Relaxed structures from a DFT study of one W atom on free-standing pristine hexagonal bilayer SiO2

They can include metastable forms and reference structures, such as a clean host or a free molecule. Learned potentials proposed many of the starting structures, and made any amorphous part.

A slab (O56Si28W, net moment 2 μB), relaxed in r2SCAN+rVV10:
85
Lattice="13.1546 4.5569 0 -10.5236 9.1137 0 0 0 18" pbc="T T F"
O -1.311 2.279 6.809
O 1.32 2.279 6.835
O 3.946 2.314 6.802
O 10.528 4.542 6.824
O -5.244 4.558 6.825
O 0.013 4.559 6.821
O 5.295 4.573 6.817
O -6.607 6.818 6.801
O -3.973 6.845 6.823
O -1.332 6.813 6.839
O 3.942 6.825 6.839
O 9.217 6.822 6.801
O 1.305 6.851 6.846
O 6.583 6.86 6.823
O -7.864 9.128 6.825
O -2.627 9.097 6.817
O 2.653 9.112 6.821
O -3.957 11.376 6.808
O -1.335 11.389 6.802
O 1.291 11.36 6.836
O 3.922 11.422 6.81
Si 5.271 3.052 7.348
Si 10.535 6.065 7.341
Si -7.906 7.605 7.342
Si -2.642 10.619 7.348
Si 2.649 1.535 7.357
Si 0.001 3.037 7.352
Si -5.286 6.078 7.353
Si -0.004 6.073 7.372
Si 5.276 6.088 7.362
Si -2.647 7.583 7.362
Si 2.633 7.598 7.372
Si 7.915 7.594 7.353
Si 2.628 10.634 7.353
Si -0.019 12.136 7.357
O 2.7 1.56 8.965
O -0.026 3.074 8.968
O 5.284 3.07 8.959
O -5.318 6.084 8.967
O -0.002 6.065 8.987
O 5.293 6.105 8.974
O 10.521 6.095 8.956
O -7.893 7.577 8.957
O -2.664 7.566 8.974
O 2.632 7.606 8.987
O 7.946 7.586 8.967
O -2.654 10.601 8.959
O 2.655 10.597 8.969
O -0.071 12.111 8.965
Si 2.691 1.561 10.571
Si 0.051 3.033 10.563
Si 5.292 3.07 10.572
Si 10.532 6.015 10.553
Si -5.332 6.068 10.578
Si -0.028 6.075 10.597
Si 5.314 6.094 10.585
Si -2.684 7.577 10.585
Si 2.657 7.596 10.597
Si 7.96 7.604 10.577
Si -7.904 7.656 10.554
Si -2.662 10.601 10.572
Si 2.578 10.637 10.564
Si -0.061 12.112 10.571
O -1.133 1.981 11.115
O 3.982 2.339 11.127
O 6.576 2.278 11.114
O 1.455 2.471 11.125
O -0.131 4.537 11.125
O 10.268 4.525 11.121
O -5.264 4.557 11.119
O 5.321 4.581 11.12
O -6.723 6.711 11.113
O -1.353 6.833 11.123
O 1.315 6.834 11.118
O 3.983 6.839 11.123
O 6.662 6.811 11.114
O -4.033 6.86 11.114
O 9.353 6.963 11.112
O -7.643 9.148 11.122
O -2.691 9.09 11.12
O 2.759 9.134 11.126
O 1.173 11.199 11.126
O -1.352 11.332 11.127
O 3.761 11.69 11.116
W 13.152 4.557 11.199

A slab (O56Si28W, net moment 4 μB), relaxed in r2SCAN+rVV10:
85
Lattice="13.1546 4.5569 0 -10.5236 9.1137 0 0 0 18" pbc="T T F"
O -1.35 2.264 5.666
O 1.282 2.258 5.666
O 3.913 2.264 5.666
O -0.028 4.539 5.666
O 5.234 4.539 5.666
O 10.495 4.539 5.666
O -6.611 6.814 5.666
O -3.98 6.821 5.667
O -1.35 6.814 5.666
O 1.281 6.821 5.666
O 3.912 6.815 5.666
O 6.543 6.821 5.666
O 9.174 6.815 5.667
O -7.921 9.096 5.666
O -2.659 9.096 5.667
O 2.602 9.096 5.666
O 7.865 9.096 5.667
O -3.98 11.371 5.666
O -1.349 11.378 5.666
O 1.282 11.372 5.667
O 3.912 11.378 5.667
Si 2.599 1.501 6.202
Si -0.032 3.02 6.202
Si 5.23 3.02 6.202
Si -5.294 6.058 6.203
Si -0.032 6.058 6.202
Si 5.23 6.058 6.202
Si 10.491 6.058 6.203
Si -7.925 7.577 6.203
Si -2.663 7.577 6.203
Si 2.599 7.577 6.202
Si 7.861 7.577 6.203
Si -2.663 10.615 6.203
Si 2.599 10.615 6.203
Si -0.032 12.134 6.203
O 2.599 1.502 7.814
O -0.032 3.02 7.814
O 5.23 3.021 7.814
O -5.294 6.058 7.815
O -0.032 6.058 7.814
O 5.229 6.058 7.814
O 10.492 6.058 7.815
O -7.925 7.577 7.815
O -2.663 7.577 7.815
O 2.599 7.577 7.814
O 7.86 7.577 7.815
O -2.663 10.615 7.815
O 2.599 10.615 7.815
O -0.032 12.134 7.815
Si 2.599 1.499 9.425
Si -0.034 3.019 9.425
Si 5.232 3.019 9.425
Si -5.294 6.058 9.427
Si -0.034 6.059 9.425
Si 5.231 6.06 9.425
Si 10.491 6.058 9.426
Si -7.925 7.576 9.426
Si -2.664 7.578 9.427
Si 2.599 7.579 9.425
Si 7.861 7.578 9.427
Si -2.662 10.615 9.426
Si 2.599 10.616 9.427
Si -0.032 12.134 9.427
O -1.344 2.253 9.963
O 1.286 2.265 9.961
O 3.92 2.252 9.961
O -0.043 4.539 9.961
O 5.225 4.54 9.961
O 10.483 4.539 9.963
O -6.606 6.824 9.963
O -3.975 6.812 9.963
O -1.345 6.824 9.963
O 1.286 6.813 9.962
O 3.919 6.827 9.962
O 6.549 6.812 9.963
O 9.18 6.824 9.963
O -7.932 9.095 9.963
O -2.671 9.096 9.963
O 2.591 9.097 9.963
O 7.854 9.096 9.963
O -3.974 11.381 9.963
O -1.343 11.367 9.963
O 1.288 11.382 9.963
O 3.918 11.368 9.963
W 2.598 4.526 12.334

A slab (O56Si28W), relaxed in r2SCAN+rVV10:
85
Lattice="13.1546 4.5569 0 -10.5236 9.1137 0 0 0 18" pbc="T T F"
O 1.325 6.818 6.441
O 2.69 9.052 6.401
O 3.924 11.403 6.391
O 1.284 2.287 6.483
O 3.917 2.274 6.54
O 5.317 4.495 6.543
O -0.043 4.581 6.482
O 3.989 6.749 6.469
O -6.622 6.816 6.544
O -3.992 6.835 6.549
O -1.343 6.834 6.502
O -7.914 9.123 6.521
O 1.295 11.316 6.515
O 6.617 6.8 6.567
O -2.614 9.093 6.565
O 7.903 9.093 6.6
O -3.963 11.314 6.553
O -1.335 11.414 6.555
O -1.325 2.279 6.827
O 10.585 4.531 6.816
O 9.235 6.795 6.813
Si 2.656 10.571 6.944
Si -0.004 6.105 7.018
Si 2.671 7.537 6.964
Si -7.95 7.594 7.019
Si 2.587 1.529 7.055
Si 5.26 2.98 7.082
Si 0.03 3.095 7.098
Si 5.299 6.017 7.065
Si -5.302 6.071 7.096
Si -2.656 7.57 7.076
Si -2.622 10.611 7.103
Si 7.883 7.586 7.182
Si 0.014 12.069 7.162
Si 10.542 6.039 7.385
O 2.803 10.518 8.547
O 0.023 6.19 8.631
O 2.694 7.516 8.575
O -8.048 7.607 8.64
O 2.541 1.536 8.674
O 5.238 2.94 8.693
O 0.268 3.263 8.676
O 5.29 5.998 8.679
O -5.364 6.118 8.708
O -2.678 7.519 8.687
O -2.623 10.599 8.715
O 0.014 11.865 8.747
O 7.755 7.665 8.783
O 10.53 6.007 9.006
Si 2.686 10.35 10.133
Si 0.082 6.272 10.244
Si 2.758 7.525 10.185
Si -8.08 7.655 10.242
Si 2.509 1.57 10.283
Si 5.258 2.923 10.303
Si 0.095 3.358 10.265
Si 5.255 5.937 10.29
Si -5.417 6.142 10.317
Si -2.678 7.521 10.298
Si -2.604 10.563 10.329
Si 7.738 7.683 10.391
Si 0.218 11.661 10.356
O 1.126 10.274 10.542
O -1.458 3.157 10.631
Si 10.579 6.531 10.554
O 3.343 8.969 10.638
O 1.256 7.276 10.725
O 3.852 2.289 10.822
O 5.42 4.433 10.832
O 0.505 4.816 10.804
O 3.79 6.435 10.758
O -1.371 6.705 10.804
O -6.775 6.899 10.805
O -4.063 6.863 10.838
O -2.57 9.031 10.838
O -8.083 9.156 10.824
O -4 11.202 10.849
O 3.614 11.588 10.77
O 1.149 2.262 10.861
O 6.448 6.846 10.891
O 7.63 9.207 10.904
O -1.305 11.345 10.896
O 9.114 7.074 10.955
W 1.898 13.228 11.226
O 11.038 5.426 11.609

A slab (O56Si28W), relaxed in r2SCAN+rVV10:
85
Lattice="13.1546 4.5569 0 -10.5236 9.1137 0 0 0 18" pbc="T T F"
O 3.968 2.308 6.648
O -6.55 6.83 6.636
O -7.843 9.119 6.596
O 1.319 2.24 6.71
O -1.323 2.278 6.741
O -5.254 4.553 6.678
O 5.275 4.572 6.688
O -3.923 6.828 6.674
O -1.301 6.782 6.712
O 9.173 6.829 6.745
O 1.307 6.852 6.74
O 3.916 6.85 6.731
O 6.538 6.859 6.712
O -2.594 9.09 6.68
O -3.927 11.378 6.678
O -1.306 11.384 6.666
O 1.353 11.442 6.68
O 3.973 11.402 6.714
O 0.049 4.522 6.756
O 2.623 9.15 6.773
O 10.501 4.574 6.879
Si 2.675 1.508 7.177
Si 5.29 3.046 7.208
Si -5.244 6.075 7.198
Si 5.235 6.082 7.249
Si -7.847 7.615 7.175
Si -2.606 7.573 7.224
Si -2.613 10.612 7.215
Si 0.015 2.998 7.278
Si 0.018 6.046 7.271
Si 10.503 6.123 7.324
Si 2.614 7.622 7.28
Si 7.856 7.606 7.252
Si 2.645 10.682 7.276
Si 0.006 12.121 7.251
O 2.739 1.46 8.787
O 5.301 3.043 8.82
O -5.253 6.088 8.811
O -2.602 7.567 8.837
O -7.793 7.679 8.784
O -2.633 10.576 8.83
O 0.035 11.909 8.847
O 0.036 2.948 8.895
O 0.018 6.027 8.884
O 5.199 6.062 8.861
O 10.527 6.312 8.929
O 2.595 7.635 8.891
O 7.787 7.647 8.864
O 2.648 10.75 8.895
O 8.885 4.537 9.998
Si -0.525 12.442 10.274
Si 2.765 1.513 10.392
Si 5.335 3.014 10.43
Si 9.92 5.795 10.362
Si -5.243 6.12 10.42
Si -2.611 7.534 10.447
Si -7.776 7.642 10.39
Si -2.633 10.554 10.446
Si 0.206 2.994 10.493
Si 0.004 6.029 10.494
Si 5.182 6.054 10.472
Si 2.584 7.64 10.5
Si 7.735 7.676 10.476
Si 2.816 10.693 10.499
O 4.201 1.978 10.938
O 1.732 2.642 10.891
O -6.321 7.211 10.927
O -8.147 9.135 10.935
O 4.346 11.066 10.887
O 6.718 2.405 10.98
O -0.124 4.492 11.018
O 5.099 4.518 10.984
O -3.806 6.588 10.964
O 1.339 6.758 11.036
O 6.515 6.777 11.018
O -1.246 6.899 11.014
O 3.93 6.917 11.022
O 9.119 7.043 11.033
O -2.809 9.044 10.985
O 2.484 9.186 11.01
O 7.57 9.202 10.981
O -1.23 11.158 10.986
O -0.649 1.801 11.202
O 1.951 11.866 11.233
W 11.836 4.572 11.404

A slab (O56Si28W, net moment 2 μB), relaxed in r2SCAN+rVV10:
85
Lattice="13.1546 4.5569 0 -10.5236 9.1137 0 0 0 18" pbc="T T F"
O -6.544 6.835 6.727
O 2.612 9.06 6.692
O 3.985 2.222 6.755
O 1.316 2.287 6.766
O 6.642 2.329 6.794
O -0.027 4.544 6.791
O 5.264 4.538 6.806
O -5.221 4.574 6.811
O -1.306 6.84 6.805
O 1.325 6.784 6.779
O 3.954 6.808 6.781
O 6.575 6.846 6.816
O 9.197 6.837 6.838
O -3.925 6.899 6.816
O -7.919 9.081 6.816
O -2.532 9.157 6.794
O 3.956 11.322 6.756
O 1.33 11.373 6.812
O -1.327 2.266 6.853
O 10.515 4.563 6.863
Si 2.632 1.51 7.282
Si 0.002 3.033 7.343
Si 5.274 3.017 7.331
Si -5.234 6.104 7.323
Si 0.002 6.061 7.335
Si 5.263 6.062 7.339
Si -7.886 7.534 7.283
Si 2.632 7.567 7.309
Si 2.644 10.549 7.31
O -1.254 11.428 7.339
Si 10.505 6.09 7.398
Si -2.593 7.634 7.351
Si 7.883 7.614 7.36
Si -2.653 10.626 7.446
Si 0.14 12.207 7.487
O 2.636 1.594 8.892
O 5.221 2.988 8.95
O 5.263 6.038 8.948
O -5.249 6.117 8.937
O -0.003 6.068 8.945
O -7.834 7.419 8.891
O 2.638 7.579 8.915
O 2.622 10.41 8.904
O 0.005 3.073 8.956
O 10.449 6.094 9.013
O 7.861 7.63 8.971
O -2.591 7.651 8.966
O -2.994 10.45 8.999
O 0.561 12.434 9.086
W 2.646 13.247 9.705
Si 2.537 1.502 10.484
Si -5.247 6.139 10.549
Si -7.909 7.458 10.501
Si 2.631 7.674 10.535
Si 2.665 10.757 10.544
Si 5.184 2.983 10.566
Si -0.029 3.077 10.566
Si 0.032 6.103 10.557
Si 5.213 6.054 10.559
Si 10.47 6.126 10.629
Si -2.591 7.621 10.581
Si 7.825 7.634 10.583
Si -2.734 10.621 10.569
Si 0.053 12.194 10.674
O -8.416 9.034 10.799
O -1.363 11.448 10.773
O 3.945 2.036 11.072
O -1.329 2.297 11.129
O 1.335 2.375 11.098
O 5.053 4.515 11.073
O -0.065 4.588 11.108
O -3.854 6.749 11.086
O 6.589 6.726 11.097
O 1.383 6.789 11.072
O -1.239 6.932 11.104
O 3.979 6.943 11.071
O 9.195 6.972 11.141
O -6.427 7.139 11.059
O 2.508 9.171 11.055
O 7.7 9.176 11.082
O 6.545 2.342 11.17
O 10.405 4.604 11.219
O -2.661 9.129 11.182
O 4.226 10.96 11.156
O 1.214 11.28 11.308

A slab (O56Si28W), relaxed in r2SCAN+rVV10:
85
Lattice="13.1546 4.5569 0 -10.5236 9.1137 0 0 0 18" pbc="T T F"
O -1.325 2.32 6.788
O 3.912 2.285 6.83
O 10.374 4.529 6.783
O 6.631 6.762 6.811
O 1.329 6.88 6.81
O 4 6.908 6.816
O 7.908 9.087 6.806
O 1.204 11.271 6.786
O -1.38 11.363 6.83
O 3.955 11.381 6.785
O 1.308 2.288 6.862
O 6.529 2.28 6.851
O 0.025 4.582 6.857
O 5.208 4.565 6.861
O -6.577 6.805 6.856
O -3.937 6.791 6.853
O -1.3 6.858 6.854
O -7.858 9.101 6.862
O -2.696 9.097 6.851
O 9.26 6.838 7.179
O 2.654 9.155 7.187
Si 2.615 1.509 7.394
Si 5.216 3.042 7.388
Si -0.003 3.056 7.384
Si -5.259 6.042 7.384
Si 10.615 6.009 7.385
Si 0.024 6.107 7.384
Si 5.276 6.085 7.382
Si -7.89 7.58 7.383
Si -2.639 7.58 7.389
Si 2.657 7.562 7.424
Si 7.864 7.6 7.422
Si -2.692 10.616 7.387
Si 2.607 10.744 7.387
Si -0.063 12.121 7.358
O 2.673 1.54 9
O 5.22 3.044 9
O -0.059 3.095 9
O 10.974 5.805 9
O -5.251 6.026 9
O 0.037 6.126 9
O 5.282 6.106 9
O 2.655 7.282 9
O -7.887 7.517 9
O -2.635 7.577 9
O 7.629 7.731 9
O -2.69 10.612 9
O 2.612 11.159 9
O -0.146 12.076 9
W 2.143 13.392 9
Si 2.616 1.51 10.606
Si 5.216 3.042 10.611
Si -0.003 3.056 10.616
Si -5.259 6.042 10.615
Si 10.615 6.009 10.614
Si 0.024 6.108 10.615
Si 5.276 6.085 10.618
Si -7.89 7.581 10.617
Si -2.639 7.581 10.61
Si 2.657 7.562 10.576
Si 7.864 7.6 10.577
Si -2.692 10.616 10.612
Si 2.607 10.745 10.613
Si -0.062 12.121 10.642
O 9.261 6.839 10.82
O 2.655 9.156 10.813
O 1.309 2.288 11.138
O 6.529 2.28 11.148
O 0.026 4.583 11.142
O 5.208 4.566 11.139
O -6.576 6.805 11.144
O -3.937 6.791 11.146
O -1.3 6.859 11.145
O -7.857 9.102 11.138
O -2.696 9.097 11.148
O -1.324 2.32 11.212
O 3.912 2.286 11.17
O 10.374 4.53 11.217
O 6.631 6.762 11.189
O 1.329 6.881 11.189
O 4.001 6.909 11.183
O 7.908 9.087 11.194
O 1.204 11.272 11.214
O -1.38 11.363 11.17
O 3.955 11.382 11.215

A slab (O56Si28W, net moment 2 μB), relaxed in r2SCAN+rVV10:
85
Lattice="13.1546 4.5569 0 -10.5236 9.1137 0 0 0 18" pbc="T T F"
O 2.218 11.404 6.422
W 1.825 13.281 6.754
O 2.721 8.911 7.034
O 5.359 4.451 7.142
O 1.441 6.517 7.091
O 4.065 6.694 7.085
O -1.142 6.898 7.144
O -8.174 9.046 7.143
O -2.577 9.065 7.138
O -4.055 11.2 7.14
O -1.412 11.468 7.07
O -1.391 1.929 7.197
O 1.201 2.228 7.157
O 3.846 2.213 7.157
O -0.249 4.419 7.183
O -3.718 6.613 7.195
O 6.706 6.775 7.175
O -6.188 7.342 7.221
O 7.484 9.313 7.247
O 9.32 7.52 7.289
O 4.575 10.876 7.294
Si 3.002 10.453 7.435
O 9.371 4.971 7.477
Si 2.711 7.399 7.589
Si -0.374 12.619 7.615
Si 2.522 1.461 7.7
Si -0.142 2.907 7.734
Si 5.214 2.933 7.675
Si 0.041 5.949 7.669
Si 5.383 5.978 7.671
Si -7.696 7.594 7.723
Si -2.503 7.556 7.695
Si -2.645 10.598 7.651
Si -5.172 6.208 7.753
Si 10.22 6.301 7.831
Si 7.793 7.817 7.763
O 2.603 10.662 9.006
O 2.662 7.435 9.195
O -0.236 12.29 9.211
O 2.548 1.476 9.308
O -0.115 2.934 9.337
O 5.193 2.974 9.284
O 0.047 5.981 9.278
O 5.338 6.018 9.283
O -2.556 7.583 9.306
O -7.71 7.723 9.318
O -2.635 10.613 9.266
O -5.192 6.159 9.365
O 10.465 6.351 9.41
O 7.793 7.704 9.373
Si 2.606 10.651 10.626
Si 2.636 7.574 10.797
Si -0.058 12.218 10.799
Si 2.586 1.495 10.928
Si 5.233 3.007 10.894
Si 0.027 6.053 10.89
Si 5.264 6.057 10.894
Si -7.875 7.61 10.91
Si -2.587 7.602 10.919
Si -2.623 10.639 10.878
Si -0.049 3.014 10.958
Si -5.242 6.129 10.977
Si 10.466 6.155 11.009
Si 7.836 7.65 10.987
O 2.564 9.134 11.182
O 3.941 11.335 11.229
O 1.32 11.462 11.165
O 3.922 2.236 11.438
O -0.002 4.544 11.448
O 5.217 4.533 11.424
O 10.476 4.6 11.417
O -1.267 6.837 11.436
O 1.349 6.815 11.398
O 3.959 6.868 11.384
O -2.599 9.125 11.436
O -3.955 11.382 11.41
O -1.314 11.41 11.419
O 1.287 2.279 11.463
O -5.311 4.613 11.524
O 6.548 6.827 11.493
O -6.561 6.893 11.51
O -3.897 6.853 11.496
O -7.977 9.105 11.504
O -1.352 2.3 11.578
O 9.147 6.899 11.556

A slab (O56Si28W), relaxed in r2SCAN+rVV10:
85
Lattice="13.1546 4.5569 0 -10.5236 9.1137 0 0 0 18" pbc="T T F"
O -1.413 2.508 6.687
O 10.245 4.537 6.695
O 1.321 2.247 6.778
O 3.966 2.284 6.84
O 6.61 2.296 6.805
O -6.578 6.797 6.841
O -1.322 6.769 6.802
O 1.345 6.851 6.793
O -7.832 9.105 6.849
O -2.624 9.066 6.801
O 2.63 9.128 6.839
O 1.32 11.419 6.779
O 3.953 11.395 6.846
O 5.263 4.565 6.861
O -3.95 6.805 6.867
O 6.631 6.807 6.903
O 9.273 6.818 6.937
O 3.987 6.867 6.862
O 7.911 9.079 6.902
O 0.142 4.552 7.153
O -1.265 11.279 7.156
Si -0.014 2.969 7.323
Si 0.025 12.209 7.328
Si 2.648 1.515 7.362
Si 5.287 3.042 7.377
Si -5.267 6.044 7.404
Si 10.645 6.008 7.405
Si 0.036 6.138 7.401
Si 5.292 6.084 7.405
Si -7.877 7.584 7.382
Si -2.622 7.552 7.372
Si 2.652 7.608 7.374
Si 7.961 7.555 7.447
Si -2.681 10.559 7.405
Si 2.625 10.652 7.364
W 12.479 4.941 8.881
O 2.646 1.583 8.977
O -0.056 2.544 8.954
O 5.304 3.03 8.994
O -5.279 6.091 9.017
O 5.252 6.071 9.018
O 0.008 6.398 8.982
O -7.854 7.568 8.99
O -2.595 7.577 8.992
O 2.618 7.585 8.991
O -2.913 10.445 8.987
O 2.571 10.608 8.979
O 0.378 12.451 8.958
O 10.327 6.198 9.095
O 7.881 7.605 9.068
Si 2.633 1.53 10.588
Si -0.026 2.948 10.572
Si 5.28 3.034 10.608
Si -5.286 6.111 10.626
Si -0.007 6.123 10.557
Si 5.245 6.077 10.626
Si -7.911 7.604 10.595
Si -2.621 7.586 10.609
Si 2.61 7.586 10.605
Si -2.673 10.592 10.561
Si 2.611 10.631 10.591
Si 0.051 12.228 10.577
Si 10.42 6.142 10.706
Si 7.846 7.635 10.673
O -0.003 4.528 10.797
O -1.307 11.416 10.803
O 3.959 2.27 11.133
O -3.965 6.882 11.143
O -7.924 9.128 11.119
O 2.591 9.111 11.132
O 3.935 11.376 11.12
O -1.373 2.33 11.213
O 1.324 2.305 11.156
O -5.304 4.603 11.192
O 5.27 4.551 11.152
O 10.432 4.591 11.215
O -1.344 6.77 11.178
O 1.31 6.808 11.179
O 3.915 6.821 11.154
O -6.592 6.88 11.171
O 6.526 6.87 11.193
O -2.549 9.105 11.171
O -3.927 11.393 11.181
O 1.297 11.398 11.16
O 9.138 6.892 11.313

A slab (O56Si28W, net moment 4 μB), relaxed in r2SCAN+rVV10:
85
Lattice="13.1546 4.5569 0 -10.5236 9.1137 0 0 0 18" pbc="T T F"
O -1.291 2.275 5.669
O 1.34 2.282 5.669
O 3.971 2.275 5.669
O -5.244 4.557 5.669
O 0.018 4.557 5.669
O 5.28 4.557 5.669
O 10.541 4.557 5.669
O -6.553 6.839 5.669
O -3.922 6.832 5.669
O -1.291 6.839 5.669
O 1.34 6.832 5.67
O 3.971 6.839 5.669
O 6.601 6.832 5.67
O 9.232 6.839 5.669
O -7.875 9.114 5.669
O -2.613 9.114 5.669
O 2.649 9.114 5.669
O -3.922 11.396 5.669
O -1.291 11.389 5.669
O 1.34 11.396 5.669
O 3.971 11.389 5.669
Si 2.653 1.519 6.205
Si 0.022 3.038 6.205
Si 5.284 3.038 6.206
Si -5.24 6.076 6.206
Si 0.022 6.076 6.206
Si 5.284 6.076 6.206
Si 10.546 6.076 6.205
Si -7.87 7.595 6.205
Si -2.609 7.595 6.206
Si 2.653 7.595 6.206
Si 7.915 7.595 6.206
Si -2.609 10.633 6.206
Si 2.653 10.633 6.205
Si 0.022 12.152 6.205
O 2.653 1.519 7.817
O 0.022 3.038 7.817
O 5.284 3.038 7.818
O -5.24 6.076 7.818
O 0.022 6.076 7.818
O 5.284 6.076 7.818
O 10.546 6.076 7.817
O -7.871 7.596 7.817
O -2.609 7.595 7.818
O 2.653 7.595 7.818
O 7.915 7.595 7.818
O -2.609 10.633 7.818
O 2.653 10.633 7.817
O 0.022 12.152 7.817
Si 2.655 1.521 9.428
Si 0.022 3.04 9.428
Si 5.285 3.039 9.429
Si -5.239 6.076 9.429
Si 0.022 6.077 9.429
Si 5.284 6.076 9.429
Si 10.544 6.077 9.428
Si -7.869 7.594 9.428
Si -2.609 7.595 9.429
Si 2.653 7.594 9.429
Si 7.914 7.595 9.429
Si -2.61 10.632 9.429
Si 2.653 10.631 9.428
Si 0.02 12.151 9.428
O -1.305 2.299 9.964
O 1.328 2.263 9.964
O 3.958 2.298 9.965
O -5.219 4.557 9.966
O 0.043 4.558 9.965
O 5.306 4.557 9.966
O 10.563 4.557 9.964
O -6.565 6.817 9.965
O -1.304 6.817 9.965
O 3.957 6.816 9.965
O 9.219 6.817 9.966
O -3.935 6.854 9.965
O 1.327 6.854 9.965
O 6.588 6.855 9.965
O -7.847 9.114 9.964
O -2.588 9.114 9.965
O 2.675 9.113 9.965
O -3.935 11.374 9.965
O -1.304 11.41 9.965
O 1.326 11.372 9.964
O 3.96 11.408 9.964
W -10.502 9.108 12.332

A slab (O56Si28W, net moment 2 μB), relaxed in r2SCAN+rVV10:
85
Lattice="13.1546 4.5569 0 -10.5236 9.1137 0 0 0 18" pbc="T T F"
O -1.295 2.26 6.755
O 1.354 2.335 6.817
O 3.998 2.262 6.821
O 5.313 4.542 6.837
O -5.284 4.613 6.829
O -0.033 4.553 6.828
O 1.314 6.796 6.838
O 3.958 6.793 6.844
O -6.587 6.903 6.813
O -3.954 6.877 6.84
O 6.586 6.863 6.813
O 9.21 6.891 6.785
O -7.945 9.141 6.811
O 2.622 9.064 6.801
O 3.952 11.356 6.759
O 10.523 4.575 6.851
O -1.324 6.832 6.856
O -2.583 9.125 6.867
O -3.888 11.383 6.858
O -1.262 11.403 6.861
O 1.347 11.402 6.881
Si 2.655 1.546 7.34
Si -0.006 3.029 7.327
Si 10.52 6.11 7.32
Si -7.937 7.613 7.319
Si 7.894 7.641 7.343
Si 2.651 10.587 7.336
Si 5.316 3.021 7.374
Si -5.282 6.134 7.361
Si -0.013 6.064 7.379
Si 5.299 6.063 7.365
Si -2.628 7.61 7.394
Si 2.636 7.552 7.365
Si -2.563 10.643 7.416
Si 0.034 12.176 7.439
O -0.03 2.986 8.95
O 10.532 6.25 8.926
O -8.003 7.626 8.942
O 2.789 10.507 8.941
O 2.661 1.552 8.958
O 5.292 3.008 8.985
O -0.011 6.032 8.993
O 5.34 6.058 8.976
O -5.337 6.174 8.974
O 2.63 7.519 8.979
O -2.652 7.575 9.004
O 7.889 7.666 8.957
O -2.554 10.634 9.02
O 0.046 12.209 9.025
Si -0.015 2.981 10.548
Si 10.382 6.113 10.518
Si -8.024 7.652 10.539
Si 2.549 10.455 10.528
Si 2.681 1.581 10.56
Si 5.364 2.994 10.596
Si -0.047 6.035 10.602
Si 5.359 6.023 10.586
Si -5.364 6.18 10.582
Si 2.685 7.474 10.59
Si -2.654 7.616 10.615
Si 7.9 7.72 10.568
Si -2.488 10.659 10.642
Si 0.157 12.262 10.686
O 9.898 4.689 11
O 1.075 10.796 10.978
O -1.198 1.912 11.084
O 4 2.286 11.129
O 1.366 2.357 11.111
O -0.157 4.481 11.108
O 5.437 4.511 11.128
O 3.962 6.64 11.113
O -6.757 6.849 11.105
O -1.381 6.759 11.141
O 1.309 6.773 11.121
O 6.655 6.842 11.114
O -4.061 6.967 11.127
O 9.358 7.229 11.075
O 2.931 8.995 11.107
O -7.959 9.167 11.11
O 7.749 9.224 11.117
O -3.898 11.296 11.144
O 3.645 11.648 11.091
O -2.505 9.116 11.153
O -1.243 11.465 11.192
W 2.369 13.522 11.245

A slab (O56Si28W), relaxed in r2SCAN+rVV10:
85
Lattice="13.1546 4.5569 0 -10.5236 9.1137 0 0 0 18" pbc="T T F"
O 3.994 2.275 6.839
O 1.345 2.459 6.842
O -1.291 2.702 6.795
O 5.359 4.472 6.835
O 3.945 6.646 6.839
O 6.617 6.713 6.84
O -1.287 6.938 6.821
O -6.474 7.132 6.846
O 1.34 7.17 6.844
O 9.205 7.242 6.79
O -7.996 9.258 6.845
O -1.268 10.764 6.81
O -3.875 11.347 6.803
O 4.023 11.511 6.811
O 0.241 4.811 6.878
O -3.885 6.419 6.853
O -3.091 8.875 6.898
O 3.108 9.101 6.891
O 7.399 9.172 6.895
O 1.387 11.108 6.895
O 10.576 4.933 7.173
Si 10.543 6.556 7.349
Si 2.624 1.645 7.386
Si 5.34 2.968 7.378
Si 0.094 3.302 7.387
Si 5.297 5.969 7.385
Si -5.37 6.096 7.391
Si 0.088 6.328 7.395
Si -2.72 7.395 7.394
Si 2.786 7.616 7.396
Si 7.762 7.689 7.385
Si -7.864 7.756 7.386
Si -2.731 10.369 7.371
Si 2.836 10.602 7.402
Si -0.005 11.204 7.754
O 2.613 1.676 8.997
O 5.346 2.951 8.992
O 0.027 3.231 8.999
W 10.266 4.282 8.986
O 5.313 5.994 8.998
O -5.358 6.145 8.999
O 0.07 6.321 9.004
O 10.497 6.645 9
O -2.673 7.346 9.002
O 2.782 7.548 9.003
O 7.831 7.634 9
O -7.858 7.745 9.001
O 0.132 10.097 9.005
O -2.748 10.461 8.985
O 2.927 10.664 9.013
Si 0.078 11.228 10.236
Si 2.624 1.65 10.607
Si 5.347 2.965 10.606
Si 0.08 3.28 10.613
Si 5.308 5.965 10.61
Si -5.364 6.121 10.608
Si 0.087 6.311 10.614
Si -2.701 7.413 10.61
Si 2.792 7.594 10.611
Si 7.754 7.717 10.613
Si -7.857 7.764 10.616
Si -2.697 10.405 10.6
Si 2.868 10.577 10.623
Si 10.505 6.549 10.652
O 10.41 4.932 10.831
O 3.998 2.279 11.148
O 0.198 4.79 11.129
O -2.998 8.909 11.105
O 3.136 9.072 11.122
O 7.388 9.2 11.101
O -1.253 10.899 11.136
O 1.42 11.064 11.15
O 1.351 2.468 11.155
O -1.287 2.628 11.197
O 5.39 4.467 11.154
O -3.886 6.462 11.154
O 3.945 6.614 11.161
O 6.614 6.733 11.157
O -1.28 6.932 11.189
O 1.349 7.138 11.166
O -6.454 7.169 11.15
O 9.208 7.309 11.21
O -8.011 9.264 11.151
O -3.872 11.338 11.175
O 4.056 11.488 11.206
